Relaxed surfaces of YFeC2 (Amm2)

Miller indices refer to the conventional cell with roughly a = 3.6 Å, b = 4.5 Å, c = 6.0 Å. A slab's termination, or an adsorbate's site, needn't be the most stable one. Unless it was free, the lattice is the bulk crystal's, which may come from another functional.

A (100) slab (24 C, 12 Fe and 12 Y atoms, net moment 0.3 μB), relaxed in r2SCAN:
48
Lattice="5.8858 0 0 0 9.0412 0 0 0 26.5337" pbc="T T F"
Y 0.079 0 7.992
Y 0.079 4.502 7.991
C 4.682 2.958 9.42
C 4.681 7.479 9.412
Fe 3.589 0.02 9.475
C 4.751 1.557 9.512
Fe 0.665 2.242 9.541
Fe 3.589 4.541 9.474
C 4.751 6.078 9.501
Fe 0.665 6.762 9.527
C 1.773 0.675 9.631
C 1.772 5.198 9.625
C 1.725 8.327 9.648
C 1.727 3.808 9.653
Y 3.041 2.278 11.3
Y 3.042 6.799 11.295
Y 0.058 4.509 11.473
Y 0.058 9.027 11.474
C 4.7 1.574 13.239
C 4.66 2.984 13.23
Fe 3.564 4.546 13.25
C 4.7 6.095 13.238
C 4.66 7.505 13.229
Fe 3.564 0.025 13.25
C 1.757 0.686 13.296
Fe 0.621 2.235 13.284
C 1.717 3.797 13.303
C 1.757 5.207 13.295
Fe 0.621 6.756 13.283
C 1.717 8.318 13.305
Y 3.001 2.272 15.06
Y 3.001 6.795 15.06
Y 0.098 4.503 15.234
Y 0.099 9.024 15.239
C 4.715 1.583 16.909
C 4.67 2.973 16.88
C 4.716 6.105 16.903
C 4.668 7.495 16.885
Fe 3.608 0.019 17.007
C 1.808 0.703 17.033
Fe 3.608 4.539 16.993
C 1.808 5.224 17.021
Fe 0.646 2.24 17.059
C 1.739 3.823 17.114
Fe 0.646 6.761 17.059
C 1.739 8.343 17.121
Y 3.022 2.279 18.542
Y 3.021 6.781 18.542

A (100) slab (24 C, 12 Fe and 12 Y atoms), relaxed in r2SCAN with the first 16 atoms held:
48
Lattice="5.8858 0 0 0 9.0412 0 0 0 24.6614" pbc="T T F"
Y 3.03 2.284 11.395
Y 0.087 4.497 11.395
Y 3.03 6.804 11.395
Y 0.087 9.018 11.395
Fe 3.58 0.028 13.267
C 1.775 0.686 13.267
C 4.718 1.574 13.267
Fe 0.637 2.232 13.267
C 4.675 2.986 13.267
C 1.732 3.794 13.267
Fe 3.58 4.549 13.267
C 1.775 5.207 13.267
C 4.718 6.095 13.267
Fe 0.637 6.752 13.267
C 4.675 7.507 13.267
C 1.732 8.315 13.267
Y 2.966 2.27 7.906
Y 0.023 4.511 7.906
Y 2.966 6.79 7.906
Y 0.023 9.032 7.906
Fe 3.585 0.023 9.477
C 1.77 0.695 9.527
C 4.713 1.565 9.527
Fe 0.642 2.237 9.477
C 4.697 2.987 9.542
C 1.754 3.794 9.542
Fe 3.585 4.544 9.477
C 1.77 5.216 9.527
C 4.713 6.086 9.527
Fe 0.642 6.758 9.477
C 4.697 7.508 9.542
C 1.754 8.314 9.542
Y 3.005 2.271 15.153
Y 0.062 4.51 15.153
Y 3.005 6.792 15.152
Y 0.062 9.03 15.152
C 1.881 0.643 16.843
C 4.822 1.619 16.846
C 1.879 5.162 16.846
C 4.824 6.137 16.843
C 4.774 2.949 16.875
C 1.831 3.832 16.875
C 4.774 7.467 16.875
C 1.831 8.355 16.875
Fe 3.713 0.017 17.069
Fe 0.768 2.242 17.067
Fe 3.711 4.539 17.067
Fe 0.77 6.764 17.069

A (111) slab (40 C, 20 Fe and 20 Y atoms), relaxed in r2SCAN with the first 28 atoms held:
80
Lattice="5.8701 0 0 1.0927 13.1086 0 0 0 26.9039" pbc="T T F"
Y 4.795 2.833 11.213
Y 0.63 6.097 11.24
Y 2.407 9.387 11.213
Y 4.111 12.651 11.24
Fe 0.08 0.035 11.485
Fe 1.864 3.328 11.452
Fe 3.561 6.59 11.485
Fe 5.346 9.883 11.452
C 0.661 3.873 12.829
C 4.142 10.427 12.829
C 4.759 0.623 12.871
C 2.371 7.177 12.871
C 3.672 0.188 13.661
C 5.443 3.515 13.657
C 1.283 6.742 13.661
C 3.055 10.069 13.657
Y 1.314 1.564 13.803
Y 3.019 4.828 13.83
Y 4.795 8.119 13.803
Y 6.5 11.383 13.83
Fe 4.253 2.06 14.042
Fe 1.864 8.614 14.042
Fe 5.95 5.321 14.075
Fe 3.561 11.875 14.075
C 3.05 2.604 15.419
C 6.531 9.158 15.419
C 4.759 5.908 15.461
C 2.371 12.463 15.461
C 6.069 3.067 8.085
C 1.945 6.352 8.131
C 3.68 9.622 8.085
C 5.427 12.907 8.131
C 4.853 2.657 8.501
C 0.683 6.048 8.492
C 2.464 9.212 8.501
C 4.165 12.602 8.492
Y 2.404 3.994 8.617
Y 5.885 10.548 8.617
Y 0.651 0.732 8.657
Y 4.133 7.286 8.657
Fe 3.623 1.341 8.94
Fe 5.373 4.611 8.884
Fe 1.234 7.896 8.94
Fe 2.984 11.165 8.884
C 4.122 5.137 10.229
C 1.733 11.692 10.229
C 2.368 1.889 10.277
C 5.849 8.443 10.277
C 1.289 1.449 11.066
C 3.04 4.778 11.053
C 4.771 8.003 11.066
C 6.522 11.333 11.053
C 1.959 2.234 16.233
C 5.44 8.789 16.233
C 3.665 5.496 16.257
C 1.277 12.05 16.257
Y 3.675 0.263 16.382
Y 5.391 3.552 16.395
Y 1.286 6.817 16.382
Y 3.002 10.106 16.395
Fe 0.739 0.808 16.643
Fe 4.22 7.363 16.643
Fe 2.451 4.059 16.668
Fe 5.932 10.614 16.668
C 5.416 1.294 17.998
C 1.27 4.589 18.031
C 3.027 7.848 17.998
C 4.751 11.144 18.032
Y 1.946 2.291 18.825
Y 3.697 5.57 18.831
Y 5.427 8.845 18.825
Y 1.308 12.125 18.831
C 4.34 0.957 18.859
C 6.044 4.202 18.861
C 1.951 7.511 18.859
C 3.655 10.757 18.861
Fe 0.822 6.03 19.233
Fe 4.304 12.584 19.233
Fe 4.935 2.737 19.281
Fe 2.546 9.291 19.28

A (102) slab (40 C, 20 Fe and 20 Y atoms), relaxed in r2SCAN with the first 28 atoms held:
80
Lattice="9.0412 0 0 0 9.5252 0 0 0 25.4497" pbc="T T F"
C 1.534 1.417 10.825
C 6.055 1.417 10.825
C 0.726 6.179 10.825
C 5.247 6.179 10.825
C 2.946 1.443 10.858
C 7.467 1.443 10.858
C 3.835 6.206 10.858
C 8.355 6.206 10.858
Fe 2.289 2.559 12.278
Fe 6.809 2.559 12.278
Fe 4.492 7.321 12.278
Fe 9.013 7.321 12.278
Y 0.024 0.747 13.002
Y 4.544 0.747 13.002
Y 2.237 5.51 13.002
Y 6.757 5.51 13.002
C 0.726 3.235 13.138
C 5.247 3.235 13.138
C 1.534 7.998 13.138
C 6.055 7.998 13.138
C 3.835 3.262 13.172
C 8.355 3.262 13.172
C 2.946 8.024 13.172
C 7.467 8.024 13.172
Fe 4.492 4.377 14.592
Fe 9.013 4.377 14.592
Fe 2.289 9.14 14.592
Fe 6.809 9.14 14.592
Fe 4.483 3.852 7.694
Fe 9.004 3.852 7.694
Fe 2.298 8.614 7.694
Fe 6.818 8.614 7.694
Y 2.238 1.88 8.487
Y 6.758 1.88 8.487
C 1.541 4.355 8.469
C 2.917 4.383 8.508
C 6.061 4.355 8.469
C 7.438 4.383 8.508
Y 0.023 6.643 8.487
Y 4.543 6.643 8.487
C 0.72 9.118 8.469
C 3.863 9.146 8.508
C 5.24 9.118 8.469
C 8.384 9.146 8.508
Fe 4.491 0.747 9.963
Fe 9.012 0.747 9.963
Fe 2.29 5.51 9.963
Fe 6.81 5.51 9.963
Y 0.021 3.687 10.689
Y 4.542 3.687 10.689
Y 2.239 8.45 10.689
Y 6.76 8.45 10.689
Y 2.249 2.56 15.215
Y 6.77 2.56 15.215
Y 0.011 7.323 15.215
Y 4.532 7.323 15.215
C 0.727 0.296 15.497
C 3.832 0.319 15.509
C 5.248 0.296 15.497
C 8.353 0.319 15.509
C 1.533 5.058 15.497
C 2.949 5.082 15.509
C 6.054 5.058 15.497
C 7.469 5.082 15.509
Fe 4.503 1.48 16.944
Fe 9.024 1.48 16.944
Fe 2.277 6.243 16.944
Fe 6.798 6.243 16.944
Y 0.011 4.385 17.434
Y 4.532 4.385 17.434
Y 2.249 9.147 17.434
Y 6.77 9.147 17.434
C 2.903 2.132 17.641
C 7.423 2.132 17.641
C 3.878 6.895 17.641
C 8.399 6.895 17.641
C 1.593 2.16 17.658
C 6.114 2.16 17.658
C 0.667 6.922 17.658
C 5.188 6.922 17.658

A (211) slab (56 C, 28 Fe and 28 Y atoms), relaxed in r2SCAN with the first 40 atoms held:
112
Lattice="8.3127 0 0 -3.4182 14.4441 0 0 0 26.9345" pbc="T T F"
C 3.245 2.581 11.706
C 2.382 6.249 11.708
C 1.536 9.803 11.706
C 0.673 13.472 11.708
Fe 4.166 0.915 11.973
Fe 3.28 4.483 11.952
Fe 2.457 8.137 11.973
Fe 1.571 11.705 11.952
Y 0.821 2.938 12.629
Y -0.008 6.584 12.646
Y -0.888 10.16 12.629
Y -1.717 13.806 12.646
C 4.905 4.954 12.835
C 3.196 12.176 12.835
C 5.812 1.345 12.861
C 4.102 8.567 12.861
C 6.549 2.439 13.368
C 5.703 5.992 13.365
C 4.84 9.661 13.368
C 3.994 13.214 13.365
Fe 7.448 0.673 13.612
Fe 6.624 4.327 13.633
Fe 5.738 7.895 13.612
Fe 4.915 11.549 13.633
Y 4.159 2.774 14.306
Y 3.279 6.349 14.288
Y 2.45 9.996 14.306
Y 1.57 13.571 14.288
C 0.76 1.143 14.494
C -0.043 4.757 14.521
C -0.949 8.365 14.494
C -1.752 11.979 14.521
C 1.558 2.181 15.025
C 0.695 5.85 15.027
C -0.151 9.403 15.025
C -1.014 13.072 15.027
Fe 2.479 0.516 15.292
Fe 1.593 4.084 15.271
Fe 0.77 7.738 15.292
Fe -0.116 11.306 15.271
Y 6.411 7.187 7.896
Y 4.702 14.409 7.896
C 4.012 1.823 8.239
C 2.303 9.045 8.239
C 3.279 5.498 8.33
C 1.57 12.72 8.33
C 4.038 6.612 8.399
C 2.329 13.834 8.399
C 4.768 2.887 8.467
C 3.059 10.109 8.467
Fe 5.861 1.292 8.649
Fe 5.017 4.802 8.599
Fe 4.152 8.514 8.649
Fe 3.308 12.024 8.599
Y 2.449 3.421 9.325
Y 0.739 10.643 9.325
Y 1.68 7.022 9.386
Y -0.029 14.244 9.386
C 7.517 1.727 9.521
C 6.62 5.353 9.498
C 5.808 8.949 9.521
C 4.911 12.575 9.498
C -0.063 2.833 9.972
C -0.888 6.403 9.995
C -1.772 10.055 9.972
C -2.597 13.625 9.995
Fe 0.832 1.074 10.289
Fe -0.009 4.702 10.296
Fe -0.877 8.296 10.289
Fe -1.718 11.924 10.296
Y 5.883 3.163 10.924
Y 4.174 10.385 10.924
Y 4.949 6.741 10.991
Y 3.24 13.963 10.991
C 2.444 1.549 11.192
C 1.633 5.148 11.219
C 0.735 8.771 11.192
C -0.076 12.37 11.219
Y 6.604 6.206 15.93
Y 4.895 13.428 15.93
Y 7.4 2.548 15.994
Y 5.691 9.77 15.994
C 4.121 0.929 16.194
C 3.229 4.546 16.161
C 2.412 8.151 16.194
C 1.52 11.768 16.161
C 4.894 2.012 16.648
C 3.185 9.234 16.648
C 4.003 5.593 16.731
C 2.294 12.815 16.731
Fe 5.781 0.282 17.03
Fe 4.956 3.91 16.966
Fe 4.072 7.504 17.03
Fe 3.247 11.132 16.966
Y 2.472 2.381 17.498
Y 1.547 5.954 17.454
Y 0.763 9.603 17.498
Y -0.162 13.176 17.454
C 6.619 4.388 17.768
C 4.91 11.61 17.768
C 7.4 0.774 17.869
C 5.691 7.996 17.869
C 0.036 1.714 18.23
C -1.673 8.936 18.23
C -0.9 5.428 18.311
C -2.609 12.65 18.311
Fe 0.88 0.077 18.649
Fe -0.143 3.605 18.596
Fe -0.829 7.299 18.649
Fe -1.853 10.827 18.596
Y 5.075 5.837 18.968
Y 3.366 13.059 18.968
